Relaxed point defects in SrRh2B2 (Fddd)

Each is one defect in a periodic cell, named by the atoms that it adds and removes. Nearby atoms may have rearranged, and its site needn't be the most stable one. Unless it was free, the lattice is the bulk crystal's, which may come from another functional.

One interstitial O atom (B32ORh32Sr16), relaxed in PBEsol with the lattice free:
81
Lattice="5.9922 9.3261 0.0041 -0.0292 18.6707 0.0444 11.9679 9.3411 10.6124" pbc="T T T"
Rh 5.259 12.832 0.039
Rh 2.242 8.184 0.06
Rh 2.215 17.538 0.076
Rh 5.227 22.186 0.078
Sr 3.752 5.856 1.318
B 3.754 8.88 1.324
Sr 6.74 10.501 1.344
B 3.783 12.095 1.311
B 6.751 13.564 1.315
Sr 3.748 15.189 1.278
B 6.71 16.791 1.321
Sr 6.712 19.83 1.331
B 6.78 22.867 1.288
B 6.719 26.113 1.345
B 3.705 18.249 1.357
B 3.719 21.471 1.36
Rh 5.253 8.136 2.617
Rh 8.239 12.855 2.602
Rh 5.211 17.522 2.609
Rh 8.278 22.108 2.567
Rh 6.835 24.446 2.597
Rh 3.753 10.478 2.696
Rh 6.707 15.181 2.693
Rh 3.707 19.856 2.741
B 8.45 23.698 3.851
B 5.24 9.789 3.978
B 8.231 11.24 3.98
Sr 5.228 12.852 3.98
B 8.177 14.471 3.991
B 5.23 15.913 3.987
Sr 8.205 17.516 3.977
B 5.208 19.137 3.995
B 8.233 20.546 3.978
Sr 5.212 22.214 4.03
Sr 8.166 26.809 4.04
B 5.209 6.612 4.151
O 6.205 5.732 4.503
Rh 6.726 10.525 5.254
Rh 9.579 15.215 5.321
Rh 6.716 19.864 5.253
Rh 9.723 24.517 5.264
Rh 8.197 12.848 5.366
Rh 11.152 17.6 5.441
Rh 8.229 22.175 5.356
Rh 11.199 26.859 5.374
Sr 9.725 10.524 6.609
B 12.689 21.466 6.637
B 12.691 27.589 6.648
B 12.701 30.806 6.643
B 9.668 13.591 6.655
B 9.665 16.83 6.682
B 12.7 18.259 6.657
Sr 9.691 19.886 6.656
B 9.678 22.922 6.658
Sr 12.694 24.53 6.655
B 9.705 26.149 6.66
Sr 12.737 15.181 6.796
Rh 11.208 12.86 7.884
Rh 14.225 17.539 7.905
Rh 11.193 22.198 7.92
Rh 14.176 26.876 7.939
Rh 9.696 15.205 8.049
Rh 12.702 19.865 8.027
Rh 9.698 24.539 8.031
Rh 12.691 29.206 8.026
B 11.228 11.245 9.263
B 11.206 14.467 9.291
B 14.238 15.924 9.295
Sr 11.199 17.55 9.3
B 14.208 19.138 9.292
B 11.198 20.593 9.305
Sr 14.209 22.172 9.287
B 11.201 23.816 9.295
B 14.183 25.262 9.295
Sr 11.196 26.87 9.312
B 14.185 28.489 9.312
Sr 14.194 31.521 9.334
Rh 12.718 15.193 10.545
Rh 15.727 19.839 10.545
Rh 12.707 24.528 10.54
Rh 15.688 29.203 10.588
